Relaxed crystal structures

KSbO2 (C2/c), relaxed in HSE06:
{"group": "C2/c", "cell": {"a": 7.907, "b": 8.667, "c": 5.583, "beta": 125.18}, "sites": [["K", "4e", 0, 0.1363, 0.25], ["Sb", "4e", 0, 0.5927, 0.25], ["O", "8f", 0.1807, 0.4513, 0.2199]]}

KSbO3 (R-3), relaxed in HSE06:
{"group": "R-3", "cell": {"a": 5.39, "c": 18.416}, "sites": [["K", "6c", 0, 0, 0.3597], ["Sb", "6c", 0, 0, 0.1641], ["O", "18f", 0.3286, 0.0625, 0.228]]}

NaSbO3 (R-3), relaxed in HSE06:
{"group": "R-3", "cell": {"a": 5.305, "c": 16.069}, "sites": [["Na", "6c", 0, 0, 0.3615], ["Sb", "6c", 0, 0, 0.1613], ["O", "18f", 0.3239, 0.0458, 0.2359]]}

LiSbO3 (R-3), relaxed in HSE06:
{"group": "R-3", "cell": {"a": 5.204, "c": 14.619}, "sites": [["Li", "6c", 0, 0, 0.374], ["Sb", "6c", 0, 0, 0.1597], ["O", "18f", 0.3217, 0.0262, 0.2412]]}

LiSbO3 (C2/m), relaxed in HSE06:
{"group": "C2/m", "cell": {"a": 5.09, "b": 9.402, "c": 5.108, "beta": 103.78}, "sites": [["Li", "4h", 0, 0.6564, 0.5], ["Sb", "4g", 0, 0.1603, 0], ["O", "4i", 0.1962, 0, 0.2123], ["O", "8j", 0.2478, 0.2987, 0.2328]]}

LiSbO3 (C2/m), relaxed in HSE06:
{"group": "C2/m", "cell": {"a": 5.296, "b": 9.001, "c": 5.326, "beta": 113.69}, "sites": [["Li", "4i", 0.6606, 0, 0.3568], ["Sb", "4g", 0, 0.1692, 0], ["O", "4i", 0.2181, 0, 0.2319], ["O", "8j", 0.2687, 0.3215, 0.2141]]}

YSbO4 (P2/c), relaxed in HSE06:
{"group": "P2/c", "cell": {"a": 5.1, "b": 5.648, "c": 5.318, "beta": 95.9}, "sites": [["Y", "2e", 0, 0.8019, 0.25], ["Sb", "2f", 0.5, 0.3318, 0.25], ["O", "4g", 0.2857, 0.4152, 0.5383], ["O", "4g", 0.244, 0.1095, 0.1077]]}

KLiSb2O6 (P-31m), relaxed in HSE06:
{"group": "P-31m", "cell": {"a": 5.267, "c": 6.331}, "sites": [["K", "1a", 0, 0, 0], ["Li", "1b", 0, 0, 0.5], ["Sb", "2d", "1/3", "2/3", 0.5], ["O", "6k", 0.3568, 0, 0.3351]]}

NaLiSb2O6 (P-31m), relaxed in HSE06:
{"group": "P-31m", "cell": {"a": 5.241, "c": 5.56}, "sites": [["Na", "1a", 0, 0, 0], ["Li", "1b", 0, 0, 0.5], ["Sb", "2d", "1/3", "2/3", 0.5], ["O", "6k", 0.3526, 0, 0.3131]]}

RbLiSb2O6 (P-31m), relaxed in HSE06:
{"group": "P-31m", "cell": {"a": 5.274, "c": 6.67}, "sites": [["Rb", "1a", 0, 0, 0], ["Li", "1b", 0, 0, 0.5], ["Sb", "2d", "1/3", "2/3", 0.5], ["O", "6k", 0.358, 0, 0.3433]]}

NaLiSb2O6 (C2/m), relaxed in HSE06:
{"group": "C2/m", "cell": {"a": 5.336, "b": 9.019, "c": 6.253, "beta": 113.86}, "sites": [["Na", "2c", 0, 0, 0.5], ["Li", "2b", 0, 0.5, 0], ["Sb", "4g", 0, 0.168, 0], ["O", "4i", 0.214, 0, 0.1949], ["O", "8j", 0.2628, 0.326, 0.1775]]}

LiSbO3 (R3c), relaxed in HSE06:
{"group": "R3c", "cell": {"a": 5.104, "c": 13.53}, "sites": [["Li", "6a", 0, 0, 0.284], ["Sb", "6a", 0, 0, 0.0002], ["O", "18b", 0.0417, 0.3465, 0.0756]]}
